Relaxed structures: P63/mmc Mg(0001) on Im-3m Nb(110)

9 cells of Mg(0001) on 10 of Nb(110), with [1-100] along [1-13]; the film is strained by +0.9% and −1.1% in the plane and +0.2% along its normal. The learned potential PET-MAD placed the film on the substrate, for up to three pairs of terminations. DFT then relaxed up to 6 Å on each side of the interface, with the rest of the substrate held and the rest of the film rigid, and the same atoms of each slab alone.

The interface (Mg45Nb50), relaxed in r2SCAN+rVV10:
95
Lattice="0.951 5.3795 0 -14.2645 0 0 0 0 35.84" pbc="T T F"
Nb -12.365 2.686 6.877
Nb -9.512 2.686 6.877
Nb -6.659 2.686 6.877
Nb -3.806 2.686 6.877
Nb -0.953 2.686 6.877
Nb -10.463 5.376 6.877
Nb -7.61 5.376 6.877
Nb -4.757 5.376 6.877
Nb -1.904 5.376 6.877
Nb 0.949 5.376 6.877
Nb -13.316 1.343 9.103
Nb -10.463 1.343 9.103
Nb -7.61 1.343 9.103
Nb -4.757 1.343 9.103
Nb -1.904 1.343 9.103
Nb -11.414 4.033 9.103
Nb -8.561 4.033 9.103
Nb -5.708 4.033 9.103
Nb -2.855 4.033 9.103
Nb -0.002 4.033 9.103
Nb -11.412 0 11.45
Nb -8.559 0 11.45
Nb -5.706 0 11.45
Nb -2.853 0 11.45
Nb 0 0 11.45
Nb -12.363 2.69 11.45
Nb -9.51 2.69 11.45
Nb -6.657 2.69 11.45
Nb -3.804 2.69 11.45
Nb -0.951 2.69 11.45
Nb -1.911 1.314 13.743
Nb -4.758 1.358 13.743
Nb -2.86 4.024 13.74
Nb -0.005 3.994 13.748
Nb -13.312 1.31 13.756
Nb -10.451 1.361 13.767
Nb -7.599 1.388 13.759
Nb -11.405 4.022 13.763
Nb -8.548 4.072 13.766
Nb -5.703 4.067 13.75
Nb -0.996 2.612 16.039
Nb -3.795 2.676 16.049
Nb -1.923 5.328 16.043
Nb 0.895 5.297 16.038
Nb -11.413 0.013 16.074
Nb -5.667 0.03 16.054
Nb -8.491 0.101 16.066
Nb -12.408 2.631 16.055
Nb -9.461 2.778 16.075
Nb -6.597 2.762 16.063
Mg -13.004 0.601 18.6
Mg -1.801 1.124 18.567
Mg -4.864 1.476 18.577
Mg -7.917 1.916 18.603
Mg -10.977 2.805 18.644
Mg 0.212 3.603 18.57
Mg -2.856 3.991 18.572
Mg -5.914 4.36 18.584
Mg -8.943 4.967 18.634
Mg -8.231 0.309 21.203
Mg -11.287 0.957 21.186
Mg -0.11 1.639 21.177
Mg -3.181 2.2 21.177
Mg -6.237 2.72 21.188
Mg -9.281 3.306 21.208
Mg -12.357 4.002 21.179
Mg -1.171 4.621 21.174
Mg -4.235 5.148 21.181
Mg -13.024 0.367 23.761
Mg -1.823 0.965 23.761
Mg -4.888 1.563 23.761
Mg -7.952 2.16 23.761
Mg -11.016 2.758 23.761
Mg 0.184 3.356 23.761
Mg -2.88 3.954 23.761
Mg -5.944 4.551 23.761
Mg -9.008 5.149 23.761
Mg -8.241 0.376 26.359
Mg -11.305 0.974 26.359
Mg -0.105 1.572 26.359
Mg -3.169 2.169 26.359
Mg -6.233 2.767 26.359
Mg -9.297 3.365 26.359
Mg -12.362 3.963 26.359
Mg -1.161 4.56 26.359
Mg -4.226 5.158 26.359
Mg -13.022 0.368 28.978
Mg -1.822 0.966 28.978
Mg -4.886 1.563 28.978
Mg -7.95 2.161 28.978
Mg -11.015 2.759 28.978
Mg 0.186 3.357 28.978
Mg -2.878 3.954 28.978
Mg -5.943 4.552 28.978
Mg -9.007 5.15 28.978

The strained slab of P63/mmc Mg(0001) alone (Mg45), relaxed in r2SCAN+rVV10:
45
Lattice="0.951 5.3795 0 -14.2645 0 0 0 0 24" pbc="T T F"
Mg -13.01 0.361 6.785
Mg -1.809 0.959 6.786
Mg -4.874 1.557 6.787
Mg -7.938 2.155 6.788
Mg -11.002 2.753 6.788
Mg 0.198 3.35 6.785
Mg -2.866 3.948 6.786
Mg -5.931 4.546 6.786
Mg -8.995 5.143 6.788
Mg -8.223 0.374 9.406
Mg -11.288 0.97 9.405
Mg -0.088 1.569 9.404
Mg -3.153 2.167 9.405
Mg -6.216 2.766 9.405
Mg -9.28 3.361 9.406
Mg -12.345 3.959 9.404
Mg -1.145 4.558 9.405
Mg -4.209 5.157 9.405
Mg -13.017 0.358 11.998
Mg -1.817 0.956 11.998
Mg -4.881 1.554 11.998
Mg -7.946 2.151 11.998
Mg -11.01 2.749 11.998
Mg 0.191 3.347 11.998
Mg -2.874 3.944 11.998
Mg -5.938 4.542 11.998
Mg -9.002 5.14 11.998
Mg -8.235 0.367 14.597
Mg -11.299 0.965 14.597
Mg -0.099 1.562 14.597
Mg -3.163 2.16 14.597
Mg -6.227 2.758 14.597
Mg -9.291 3.356 14.597
Mg -12.355 3.953 14.597
Mg -1.155 4.551 14.597
Mg -4.219 5.149 14.597
Mg -13.016 0.359 17.215
Mg -1.815 0.956 17.215
Mg -4.88 1.554 17.215
Mg -7.944 2.152 17.215
Mg -11.008 2.749 17.215
Mg 0.192 3.347 17.215
Mg -2.872 3.945 17.215
Mg -5.936 4.543 17.215
Mg -9.001 5.14 17.215
